Relaxed surfaces of ZrNbC2 (R-3m)

Miller indices refer to the conventional cell with roughly a = 3.2 Å, c = 15.9 Å. A slab's termination, or an adsorbate's site, needn't be the most stable one. Unless it was free, the lattice is the bulk crystal's, which may come from another functional.

A (10-14) slab (14 C, 7 Nb and 7 Zr atoms), relaxed in r2SCAN:
28
Lattice="3.2402 0 0 0 6.498 0 0 0 28.8371" pbc="T T F"
C 0 3.348 7.507
C 0 6.465 7.548
Zr 1.62 1.646 7.584
Nb 1.62 4.907 7.705
C 1.62 1.597 9.82
C 1.62 4.934 9.769
Nb 0 0.047 9.856
Zr 0 3.242 9.863
C 0 0.057 12.098
Nb 1.62 1.631 12.111
Zr 1.62 4.884 12.116
C 0 3.209 12.174
Zr 0 0 14.419
C 1.62 1.677 14.384
Nb 0 3.249 14.419
C 1.62 4.821 14.453
Zr 1.62 1.614 16.721
C 0 3.289 16.663
Nb 1.62 4.867 16.727
C 0 6.441 16.739
Zr 0 3.256 18.974
C 1.62 4.901 19.017
Nb 0 6.451 18.981
C 1.62 1.564 19.068
Nb 1.62 1.591 21.132
C 0 0.033 21.289
C 0 3.15 21.33
Zr 1.62 4.852 21.253
